Relaxed structures from a DFT study of randomly placed interstitial O atoms in Mo3Al (Pm-3n); 6.2 per 100 lattice sites

They can include metastable forms, forms that only their symmetry keeps from distorting, and reference structures, such as a clean host or a free molecule. Many lattices were held, and may come from another functional. Learned potentials proposed many of the starting structures, and made any amorphous part.

A periodic cell (48 Al, 144 Mo and 12 O atoms), relaxed in PBEsol with the lattice free:
204
Lattice="0.0855 -9.9013 -9.9145 -0.0779 -9.9646 9.978 -14.947 0.0059 0.1226" pbc="T T T"
Al -9.915 -9.909 -9.803
Mo -3.609 -9.899 -7.505
Mo -1.148 -9.899 -7.457
Mo -6.116 -9.885 -7.437
Al -12.416 -12.353 -7.307
Mo -13.641 -9.884 -7.346
Mo -11.178 -9.885 -7.347
Mo -8.706 -9.913 -7.324
Al -7.423 -7.418 -7.333
Mo -9.966 -12.446 -6.159
Mo -4.851 -12.417 -6.215
Mo -4.919 -7.402 -6.192
Mo 0.052 -7.41 -6.219
Mo -14.883 -12.39 -6.094
Mo -9.942 -7.386 -6.104
O -8.573 -10.174 -5.316
Al -4.692 -9.932 -5.174
Mo -7.425 -13.726 -5.017
Mo -2.422 -13.639 -4.988
Mo -6.913 -11.234 -5.047
Mo -2.359 -11.17 -4.987
Mo -2.317 -8.637 -4.99
Mo -2.416 -6.178 -4.961
Al -5.056 -14.812 -4.914
Al -14.867 -9.901 -4.887
Mo -12.475 -8.613 -4.854
Mo -7.375 -8.568 -4.94
Mo -12.408 -6.153 -4.862
Mo -7.421 -6.133 -4.905
Al -9.939 -14.903 -4.798
Al -14.877 -14.83 -4.828
Mo -12.421 -13.623 -4.825
Mo -12.454 -11.14 -4.834
Al -10.196 -9.808 -4.743
O -8.267 -12.201 -3.953
Mo -4.909 -7.355 -3.744
Mo -14.904 -12.403 -3.637
Mo -10.196 -12.389 -3.566
Mo -4.919 -12.419 -3.648
Mo -14.868 -7.371 -3.638
Mo -9.948 -7.376 -3.626
O -4.918 -9.354 -3.523
Al -2.56 -12.626 -2.592
Mo -1.039 -9.731 -2.586
Al -7.635 -17.122 -2.471
Al -7.428 -7.416 -2.494
Al -2.417 -7.424 -2.494
Mo -3.66 -4.987 -2.499
Mo -1.174 -4.963 -2.488
Mo -8.704 -4.925 -2.46
Mo -6.146 -4.941 -2.511
Al -2.453 -2.55 -2.46
Mo -11.25 -14.898 -2.39
Mo -3.803 -14.903 -2.409
Mo -1.253 -14.872 -2.434
Mo -6.269 -14.845 -2.39
Mo -13.633 -9.853 -2.38
Al -12.412 -7.392 -2.365
Mo -13.661 -4.933 -2.366
Mo -11.187 -4.931 -2.4
Al -12.435 -2.468 -2.363
Al -7.468 -2.504 -2.381
Al -12.406 -17.378 -2.27
Mo -13.723 -14.915 -2.336
Mo -8.774 -14.844 -2.322
Al -12.577 -12.387 -2.316
Al -7.439 -12.354 -2.323
Mo -3.542 -10.013 -2.263
Mo -11.205 -9.878 -2.32
Mo -8.72 -9.781 -2.25
Al -2.807 -17.268 -2.201
Mo -6.308 -9.899 -2.21
O -1.936 -11.269 -1.635
Mo -0.018 -17.421 -1.178
Mo -0.035 -12.42 -1.227
Mo -10.022 -12.201 -1.237
Mo -9.931 -7.448 -1.186
Mo -4.87 -7.422 -1.188
Mo -4.946 -2.499 -1.241
Mo -10.033 -17.401 -1.073
Mo -5.153 -17.421 -1.133
Mo -5.012 -12.431 -1.136
Mo -14.887 -7.425 -1.148
Mo -14.909 -2.492 -1.109
Mo -9.955 -2.433 -1.15
Mo -7.26 -5.987 -0.332
Al -0.07 -14.929 0.03
Mo -2.426 -8.682 -0.026
Mo -2.43 -6.197 -0.04
Al -4.845 -4.921 -0.028
Al -10.064 -4.831 0.006
Mo -2.43 -3.722 0.013
Mo -7.396 -3.627 0.018
Mo -2.471 -1.262 0
Al -4.982 -0.044 0.044
Al -0.01 -0.015 -0.013
Mo -2.528 -18.655 0.125
Mo -2.533 -16.146 0.111
Al -5.013 -14.925 0.085
Mo -7.444 -13.653 0.058
Mo -2.551 -13.697 0.122
O -10.58 -13.559 0.1
Mo -7.492 -11.152 0.097
Al -4.941 -9.933 0.098
Mo -12.451 -8.664 0.121
Mo -7.427 -8.694 0.098
Mo -12.437 -6.167 0.101
Al -14.915 -4.962 0.115
Mo -12.47 -3.694 0.129
Mo -12.466 -1.236 0.113
Mo -7.487 -1.222 0.101
Mo -12.485 -18.628 0.174
Mo -12.536 -16.146 0.17
Mo -7.507 -16.104 0.188
Al -9.906 -15.152 0.192
Mo -12.572 -13.692 0.153
Mo -12.498 -11.11 0.16
Al -14.911 -9.911 0.163
Al -9.975 -9.879 0.166
Mo -7.58 -18.587 0.299
Mo -2.542 -11.24 0.273
O -8.906 -5.918 0.858
Mo -4.956 -2.493 1.242
Mo -5.009 -17.387 1.326
Mo -0.032 -17.392 1.278
Mo -0.018 -12.459 1.258
Mo -5.003 -12.446 1.333
Mo -14.88 -7.437 1.309
Mo -4.878 -7.444 1.281
Mo -9.999 -2.465 1.347
Mo -10.011 -17.443 1.429
Mo -10.085 -7.487 1.394
O -6.841 -6.951 1.364
Mo -14.947 -2.475 1.353
Mo -10.075 -12.275 1.532
Al -2.431 -7.269 2.335
Al -7.554 -12.682 2.446
Mo -3.763 -14.905 2.55
Mo -1.269 -14.923 2.54
Mo -1.138 -10.085 2.503
Mo -6.128 -9.858 2.526
Mo -6.23 -5.054 2.461
Mo -3.759 -4.963 2.518
Mo -1.234 -4.912 2.467
Al -7.449 -2.528 2.489
Al -2.483 -2.469 2.463
Al -12.503 -17.381 2.643
Al -2.511 -17.38 2.554
Mo -13.744 -14.915 2.64
Mo -6.252 -14.939 2.587
Al -2.499 -12.477 2.61
Al -12.543 -12.431 2.65
Mo -11.266 -9.959 2.647
Mo -3.767 -10.005 2.582
Mo -13.694 -9.922 2.642
Mo -8.869 -9.861 2.628
Al -12.39 -7.429 2.572
Mo -13.71 -4.968 2.599
Mo -11.279 -4.902 2.648
Mo -8.78 -14.958 2.652
Mo -11.274 -14.926 2.695
Mo -8.845 -4.933 2.679
Al -7.619 -7.603 2.82
O -7.452 -11.141 3.249
O -2.391 -8.724 3.343
Mo -14.668 -7.45 3.731
Mo -4.944 -12.468 3.809
Mo -5.021 -7.447 3.82
Mo -14.967 -12.445 3.884
Mo -10.081 -12.427 3.933
Mo -10.044 -7.461 3.873
O -1.281 -7.273 4.847
Al -5.002 -14.908 5.009
Mo -2.511 -13.697 5.031
Mo -7.523 -6.251 5.035
Mo -2.833 -6.098 5.036
Al -14.966 -14.896 5.127
Al -10.008 -14.885 5.112
Mo -12.5 -13.656 5.128
Mo -7.519 -13.668 5.098
Mo -2.518 -11.269 5.068
Mo -12.471 -11.194 5.138
Al -14.913 -10.043 5.132
Al -5.025 -9.98 5.075
Mo -12.46 -8.699 5.118
Mo -7.528 -8.718 5.145
Mo -12.453 -6.195 5.093
Mo -7.546 -11.25 5.219
Al -10.011 -9.933 5.153
Mo -2.632 -8.743 5.317
Mo -5.007 -12.497 6.263
Mo -14.677 -7.468 6.259
Mo -5.103 -7.447 6.253
Mo -14.989 -12.446 6.399
Mo -10.023 -12.401 6.386
Mo -10.067 -7.468 6.358
O -1.421 -8.122 7.08
Mo -6.168 -10.182 7.479
Mo -1.323 -10.091 7.536
Mo -3.791 -10.088 7.563
Mo -13.723 -9.958 7.608
Mo -11.267 -9.959 7.609
Mo -8.79 -9.949 7.638
O -7.101 -8.622 8.305

A periodic cell (48 Al, 144 Mo and 12 O atoms), relaxed in PBEsol with the lattice free:
204
Lattice="4.9691 -9.946 4.9838 14.9378 4.9712 -0.0348 -0.0274 4.95 14.9319" pbc="T T T"
Mo 9.937 2.42 1.15
Mo 14.972 2.484 1.2
Al 12.455 2.518 2.322
Mo 8.697 0.023 2.411
Mo 11.157 -0.005 2.371
O 3.783 1.909 2.43
Al 7.446 2.482 2.432
Mo 13.794 4.952 2.405
Al 2.466 -2.533 2.519
Mo 1.263 -0.063 2.479
Mo 3.701 -0.074 2.529
Mo 6.25 0.033 2.466
Mo 13.7 -0.001 2.494
Mo 16.181 -0.009 2.465
Al 7.208 -2.348 2.645
Mo 9.903 2.41 3.571
Mo 9.903 -2.56 3.668
Mo 14.966 -2.505 3.712
Mo 14.98 2.52 3.683
Mo 4.915 -2.506 3.826
Mo 5.075 2.402 3.851
O 13.556 0.008 4.529
Al 14.958 -5.128 4.63
Mo 12.188 1.415 4.695
Al 10.088 4.746 4.688
Mo 7.447 -8.726 4.929
Mo 12.434 -6.241 4.912
Al 9.913 -5.031 4.943
Mo 12.333 -3.793 4.903
Mo 17.498 -3.737 4.933
Mo 12.24 -1.447 4.885
Al 9.869 -0.049 4.874
Mo 7.442 1.246 4.946
Mo 7.464 3.725 4.9
Mo 12.507 3.751 4.855
Al 15.021 4.959 4.935
Mo 7.447 -6.241 4.975
Al 4.989 -5.007 5.033
Mo 7.407 -3.759 5.036
Mo 2.562 -3.736 5.006
Mo 2.497 -1.263 5.012
Mo 7.448 -1.255 5.021
Mo 17.482 -1.265 4.964
Al 4.982 -0.065 4.996
Al 15.221 0.005 5.083
Mo 2.488 1.212 5.067
Mo 9.947 2.558 6.037
Mo 10.085 -7.473 6.066
Mo 9.879 -2.515 6.111
Mo 4.941 -7.493 6.223
O 14.9 -4.474 6.226
Mo 14.966 -2.483 6.192
Mo 15.058 2.543 6.162
Mo 4.965 -2.51 6.282
Mo 4.935 2.381 6.289
O 12.686 1.018 6.592
Mo 11.11 -0.086 7.285
Al 7.358 2.612 7.296
Mo 8.724 5.116 7.333
Mo 11.085 -4.991 7.43
Mo 8.651 -4.925 7.403
Al 12.396 -2.505 7.442
Al 17.427 -2.455 7.443
Mo 8.657 0.021 7.43
Al 12.569 2.62 7.433
Mo 11.355 5.035 7.406
Mo 13.784 5.002 7.443
Al 7.173 -7.334 7.514
Mo 3.751 -4.988 7.504
Mo 13.49 -5.002 7.486
Mo 6.193 -4.94 7.503
Mo 16.357 -4.941 7.463
Al 2.515 -2.505 7.499
Al 7.41 -2.455 7.49
Mo 1.271 -0.017 7.476
Mo 3.723 -0.028 7.488
Mo 6.147 -0.031 7.475
Mo 16.224 -0.017 7.527
Al 2.48 2.462 7.514
Mo 13.824 -0.181 7.691
Mo 10.159 2.842 8.4
Mo 9.922 -2.319 8.507
O 8.378 1.849 8.562
Mo 4.92 -7.499 8.737
Mo 14.899 -2.425 8.706
Mo 4.955 2.466 8.731
Mo 14.951 2.5 8.653
Mo 14.972 7.45 8.698
Mo 4.968 -2.527 8.758
O 10.415 1.37 9.706
Mo 17.638 -3.81 9.754
O 9.376 -3.682 9.828
Mo 12.383 -3.72 9.934
Mo 2.499 -1.242 9.939
Mo 12.409 1.244 9.949
Mo 17.45 1.241 9.948
Mo 7.481 3.757 9.938
Mo 12.473 3.819 9.902
Al 9.956 5.041 9.892
Al 14.953 5.009 9.921
Mo 12.468 6.263 9.924
Mo 7.403 -6.25 10.013
Al 4.921 -5.025 9.995
Mo 7.385 -3.812 9.994
Mo 7.356 -1.232 10.004
Mo 12.4 -1.197 9.976
Mo 17.373 -1.235 9.971
Al 4.902 -0.048 9.975
Al 14.965 0.115 10.02
Mo 2.488 1.244 9.982
Mo 2.489 3.713 9.971
Al 4.989 4.932 9.975
Al 10.017 -5.284 10.054
Al 9.811 -0.248 10.066
Mo 7.251 1.162 10.093
O 14.341 -3.751 10.382
Mo 14.778 2.563 11.065
Mo 5.002 -7.475 11.231
O 16.514 -2.985 11.202
Mo 5.021 -2.518 11.223
Mo 4.973 2.463 11.175
Mo 9.952 2.596 11.239
Mo 14.926 7.447 11.177
Mo 9.898 -2.485 11.334
Mo 14.711 -2.088 11.422
Mo 3.723 -0.016 12.425
Al 17.708 2.375 12.435
Al 2.466 2.494 12.444
Al 7.466 2.468 12.441
Al 12.423 2.532 12.408
Mo 3.738 4.938 12.429
Mo 6.234 4.962 12.408
Mo 8.703 4.969 12.384
Mo 11.192 4.992 12.383
Mo 13.645 5.014 12.403
Mo 16.194 5.007 12.425
Al 12.445 7.464 12.406
Mo 6.217 -5.003 12.474
Mo 8.684 -5.023 12.536
Mo 11.19 -4.963 12.484
Al 7.448 -2.517 12.487
Al 12.311 -2.419 12.496
Mo 6.181 -0.042 12.494
Mo 8.666 -0.028 12.499
Mo 11.144 0.036 12.502
Mo 18.676 -0.031 12.453
Mo 13.639 0.086 12.458
Mo 16.165 0.051 12.505
O 16.091 3.011 12.47
Al 17.522 -2.384 12.578
Mo 9.968 2.508 13.633
Mo 4.993 2.599 13.552
Mo 9.949 7.4 13.615
Mo 5.022 -2.565 13.733
Mo 14.939 7.435 13.654
Mo 9.918 -2.514 13.751
Mo 14.868 -2.391 13.766
Mo 14.757 2.523 13.834
Al 9.935 4.968 14.84
Mo 12.465 8.686 14.846
Mo 12.418 -3.746 14.911
Mo 12.417 -1.232 14.935
Al 9.96 -0.047 14.934
Al 14.895 0.048 14.922
Mo 12.381 1.248 14.916
O 4.42 1.292 14.92
Mo 2.445 3.74 14.941
Mo 7.442 3.751 14.854
Mo 12.449 3.757 14.881
Al -0.004 4.93 14.906
Al 4.951 4.925 14.913
Al 14.894 4.995 14.928
Mo 7.438 6.204 14.875
Mo 12.427 6.205 14.869
Al 4.978 -5.019 14.956
Mo 7.464 -3.769 14.952
Mo 7.502 -1.286 14.961
Mo 17.402 -1.209 14.956
Al 5.118 -0.297 15.004
Mo 2.432 1.184 14.951
Mo 17.423 1.239 14.954
Mo 7.543 1.266 14.986
Mo 17.408 3.712 14.993
Mo 10.104 2.559 16.006
Mo 4.942 -2.589 16.223
Mo 9.932 -2.526 16.181
Mo 14.914 -2.478 16.171
Mo 14.896 2.486 16.219
Mo 4.904 2.59 16.33
O 8.533 1.71 16.909
Mo 13.641 -0.022 17.34
Mo 16.176 -0.003 17.336
Mo 6.206 -5.007 17.436
Al 7.423 -2.577 17.419
Al 12.425 -2.514 17.379
Mo 11.176 -0.051 17.404
Mo 18.663 -0.025 17.392
Al 12.419 2.446 17.367
Al 17.41 2.451 17.425
Mo 8.641 -0.199 17.477
Mo 3.696 -0.075 17.506
Mo 6.16 -0.117 17.499
Mo 9.955 -2.563 18.608
Mo 4.963 -2.533 18.686

A periodic cell (48 Al, 144 Mo and 12 O atoms), relaxed in PBEsol with the lattice free:
204
Lattice="0.055 -9.945 -9.953 0.0789 -9.9111 9.9191 -14.9268 -4.8637 -0.0264" pbc="T T T"
Mo -9.943 -12.342 -8.733
Mo -5.067 -12.094 -8.552
Mo -13.619 -14.776 -7.475
Mo -11.179 -14.823 -7.481
Mo -8.727 -14.81 -7.471
Al -12.401 -12.358 -7.477
Al -7.501 -12.321 -7.473
Mo -3.707 -9.853 -7.493
Mo -1.195 -9.896 -7.465
Al -2.474 -12.281 -7.42
Mo -6.214 -9.791 -7.442
Mo -14.847 -17.23 -6.202
Mo -9.941 -12.34 -6.25
Mo -4.96 -12.349 -6.185
Mo 0.043 -7.527 -6.237
O -6.309 -9.683 -5.415
Al -5.145 -14.771 -5.151
Mo -7.767 -8.362 -5.19
Mo -12.334 -18.54 -4.982
Mo -12.367 -16.057 -5.004
Mo -7.439 -16.063 -4.98
Al -14.838 -14.816 -5.011
Al -9.926 -14.8 -5.001
Mo -12.381 -13.584 -4.995
Mo -7.481 -13.6 -4.977
Mo -2.446 -13.603 -4.959
Mo -7.545 -11.216 -5.007
Mo -2.353 -11.175 -4.963
Mo -12.391 -11.114 -4.984
Al -9.978 -9.858 -5.012
Mo -2.397 -8.678 -5.014
Mo -2.536 -6.199 -4.989
Al -4.647 -9.957 -4.897
Al -14.727 -19.642 -4.778
Al -0.064 -5.148 -4.652
O -3.641 -15.278 -4.373
Mo -9.849 -17.251 -3.751
Mo -14.83 -12.421 -3.763
Mo -9.899 -12.327 -3.768
Mo -5.036 -7.395 -3.827
Mo -10.068 -7.337 -3.774
Mo -14.828 -17.26 -3.735
Mo -4.873 -17.323 -3.727
Mo -4.906 -12.373 -3.701
O -6.992 -8.63 -3.34
Al -12.319 -17.316 -2.552
Mo -8.659 -9.849 -2.566
Al -2.479 -7.507 -2.625
Mo -6.322 -4.854 -2.602
Mo -3.793 -4.948 -2.601
Mo -13.548 -19.807 -2.468
Mo -11.074 -19.794 -2.485
Mo -8.569 -19.777 -2.46
Al -2.34 -17.377 -2.512
Al -7.347 -17.289 -2.517
Mo -13.537 -14.854 -2.55
Mo -11.084 -14.823 -2.528
Mo -8.616 -14.803 -2.534
Mo -6.141 -14.809 -2.474
Al -2.371 -12.429 -2.482
Al -12.338 -12.346 -2.524
Al -7.39 -12.345 -2.517
Mo -3.583 -9.987 -2.479
Mo -1.086 -9.972 -2.486
Mo -11.134 -9.858 -2.494
Mo -13.6 -9.836 -2.516
Al -7.634 -7.186 -2.455
Mo -1.107 -14.903 -2.44
Mo -3.669 -14.839 -2.415
Al -12.483 -7.369 -2.414
Mo -1.291 -5.007 -2.424
Mo -5.999 -10.056 -2.317
Mo -5.105 -7.296 -1.452
Mo -14.808 -22.253 -1.291
Mo -14.804 -17.326 -1.294
Mo -9.825 -17.298 -1.311
Mo -4.866 -17.313 -1.273
Mo -14.756 -12.488 -1.34
Mo -9.839 -12.32 -1.301
Mo -9.996 -7.354 -1.29
Mo -4.843 -12.411 -1.223
Mo -0.034 -2.505 -1.236
O -0.913 -6.001 -0.608
Mo -2.833 -6.354 -0.183
Al -5.317 -5.073 -0.234
Mo -2.573 -3.608 -0.219
Mo -12.32 -21.044 -0.073
Al -4.889 -19.761 -0.066
Mo -12.31 -18.578 -0.123
Mo -12.262 -16.084 -0.119
Mo -2.395 -16.117 -0.051
Mo -7.356 -16.036 -0.067
Al -9.796 -14.801 -0.089
Mo -12.273 -13.604 -0.067
Mo -7.326 -13.568 -0.052
Mo -7.336 -11.098 -0.055
Al -9.825 -9.824 -0.073
Mo -2.076 -8.837 -0.08
Mo -12.345 -23.492 -0.033
Mo -7.378 -20.992 -0.018
Al -14.819 -19.798 -0.032
Al -9.842 -19.783 -0.046
Al 0.094 -19.85 -0.027
Mo -2.384 -18.567 -0.022
Mo -7.355 -18.52 -0.045
Al -14.659 -14.925 -0.028
Al -4.874 -14.852 0.007
Mo -2.366 -13.655 -0.005
Mo -2.325 -11.217 -0.011
Mo -12.222 -11.131 -0.049
Al -14.458 -9.998 0.048
Al -4.847 -9.909 0.042
Mo -12.312 -8.57 -0.04
Mo -7.447 -8.585 0.005
O -3.967 -8.103 -0.008
Mo -12.47 -6.105 0.024
Mo -7.642 -6.096 -0.002
Al -10.047 -4.87 -0.017
Mo -7.611 -3.598 -0.016
Mo -2.556 -1.17 -0.028
O -0.731 -3.873 0.393
O -4.411 -3.754 0.45
Mo -9.829 -17.29 1.124
Mo -9.809 -12.303 1.122
Mo 0.116 -17.401 1.229
Mo -14.83 -17.326 1.167
Mo -4.872 -17.316 1.197
Mo -14.673 -12.528 1.21
Mo -4.849 -12.348 1.237
Mo -9.969 -7.34 1.228
Mo -5.324 -7.253 1.194
Mo -14.902 -7.146 1.38
Al -12.401 -17.505 2.219
Mo -1.438 -4.742 2.23
Mo -13.447 -19.845 2.289
Al -7.391 -17.216 2.34
Mo -10.926 -14.635 2.334
Mo -8.498 -9.875 2.329
Mo -11.286 -9.839 2.282
O -3.803 -7.992 2.319
Mo -3.863 -4.757 2.31
Mo -11.065 -19.803 2.4
Mo -8.645 -19.73 2.396
Al -2.376 -17.338 2.448
Mo -1.272 -14.88 2.358
Mo -6.128 -14.79 2.429
Mo -8.571 -14.744 2.406
Al -12.292 -12.363 2.447
Al -7.328 -12.318 2.431
Al -2.144 -7.366 2.372
Mo -13.555 -14.882 2.489
Mo -3.684 -14.871 2.451
Al -2.393 -12.426 2.47
Mo -3.533 -9.982 2.536
Mo -1.088 -9.988 2.48
Mo -6.125 -9.835 2.461
Al -12.441 -7.378 2.484
Al -7.559 -7.37 2.532
Mo -6.391 -4.888 2.459
Mo -13.653 -9.919 2.554
O -11.96 -16.121 3.2
O -14.77 -19.288 3.638
Mo -9.931 -17.241 3.591
Mo -4.879 -17.234 3.635
O -9.932 -10.354 3.621
Mo -14.696 -12.505 3.697
Mo -9.828 -12.344 3.705
Mo -4.887 -12.332 3.694
Mo -9.966 -7.293 3.699
O -0.45 -5.704 3.744
Mo 0.038 -12.44 3.765
Mo -5.053 -7.388 3.784
Mo -7.455 -15.925 4.847
Mo -2.134 -6.324 4.837
Al -9.891 -14.776 4.948
Al -4.932 -14.797 4.899
Mo -7.405 -13.504 4.916
Mo -2.418 -11.17 4.949
Mo -12.332 -18.552 5.027
Al -14.851 -14.85 4.986
Mo -12.358 -13.556 4.971
Mo -2.475 -13.623 4.955
Mo -12.378 -11.098 4.999
Mo -7.333 -11.075 4.97
Al -4.885 -9.858 4.973
Mo -2.338 -8.712 4.989
Mo -7.374 -8.592 4.99
Mo -12.449 -16.089 5.126
Al -9.847 -9.698 5.223
Mo -14.8 -12.374 6.206
Mo -9.88 -12.323 6.196
Mo -4.932 -12.32 6.184
Mo 0.066 -12.419 6.254
Mo -11.171 -14.796 7.431
Mo -8.708 -14.727 7.404
Al -2.447 -12.367 7.368
Al -12.358 -12.333 7.442
Al -7.408 -12.283 7.436
Mo -3.67 -9.871 7.443
Mo -6.149 -9.823 7.428
Mo -13.642 -14.791 7.468
Mo -1.193 -9.917 7.464
Mo -4.945 -12.325 8.632
Mo -9.896 -12.303 8.668
